Relaxed point defects in Ta3GaC (Cmcm)

Each is one defect in a periodic cell, named by the atoms that it adds and removes. Nearby atoms may have rearranged, and its site needn't be the most stable one. Unless it was free, the lattice is the bulk crystal's, which may come from another functional.

One interstitial F atom (C16FGa16Ta48), relaxed in r2SCAN with the lattice free:
81
Lattice="-6.436 0 -8.3842 0 0 16.7683 12.872 10.8848 8.3841" pbc="T T T"
C -6.412 -0.001 -4.172
C -3.215 -0.001 -4.172
F -4.814 0.598 -2.096
Ga 0.004 2.837 -2.096
Ta -1.622 1.453 -0.455
Ta 3.239 6.925 -0.42
C -6.412 -0.001 -0.019
C -3.215 -0.001 -0.019
C 1.622 5.469 -0.008
Ta -0.003 4.027 0.398
Ta 4.85 9.449 0.403
Ga 1.622 2.681 2.008
Ta -3.212 0.548 2.099
Ta 0.021 0.548 2.094
Ga -1.596 2.643 2.096
Ta 1.622 6.008 2.076
Ta 4.84 5.992 2.096
Ga 3.244 8.102 2.097
Ta 0.026 4.003 3.743
Ta 3.219 4.003 3.743
Ta 8.058 9.437 3.748
Ta 4.831 9.449 3.789
C -3.204 0.017 4.201
C 1.622 5.444 4.173
C 4.831 5.461 4.186
Ta 1.622 1.548 4.403
Ta -1.57 1.453 4.648
Ta 3.217 6.896 4.575
Ta 6.442 6.925 4.612
Ga 0.012 2.884 6.288
Ga 3.233 2.884 6.288
Ta 1.622 4.969 6.288
Ta 4.84 4.966 6.288
Ga 4.753 8.164 6.288
Ga 8.058 8.231 6.288
Ta 6.325 10.2 6.288
Ta 9.791 10.2 6.288
Ta -1.57 1.453 7.929
Ta 3.217 6.896 8.002
Ta 6.442 6.925 7.965
Ta 1.622 1.548 8.174
C -3.204 0.017 8.375
C 1.622 5.445 8.403
C 4.831 5.461 8.391
Ta 0.026 4.003 8.833
Ta 3.219 4.003 8.833
Ta 4.831 9.449 8.788
Ta 8.058 9.437 8.829
Ta -3.212 0.548 10.478
Ta 0.021 0.548 10.483
Ga -1.596 2.643 10.481
Ta 1.622 6.008 10.501
Ta 4.84 5.992 10.48
Ga 3.244 8.102 10.48
Ga 6.436 8.102 10.481
Ga 1.622 2.681 10.569
Ta -0.003 4.027 12.179
Ta 3.247 4.027 12.179
Ta 4.85 9.449 12.173
Ta 8.058 9.444 12.156
C 0.013 0.017 12.586
C 1.622 5.469 12.584
C 4.849 5.461 12.57
Ta -1.622 1.453 13.032
Ta 1.622 1.461 13.003
Ta 3.239 6.925 12.996
Ta 6.464 6.896 12.959
Ga 3.24 2.837 14.673
Ta 1.622 4.938 14.673
Ta 4.84 4.966 14.673
Ga 4.928 8.164 14.673
Ga 8.058 8.222 14.673
Ta 6.463 10.336 14.673
Ta 9.654 10.336 14.673
Ta 1.622 1.461 16.342
Ta 6.464 6.896 16.386
C 0.013 0.017 16.76
C 4.849 5.461 16.775
Ta 3.247 4.027 17.166
Ta 8.058 9.444 17.189
Ga 6.436 8.102 18.864
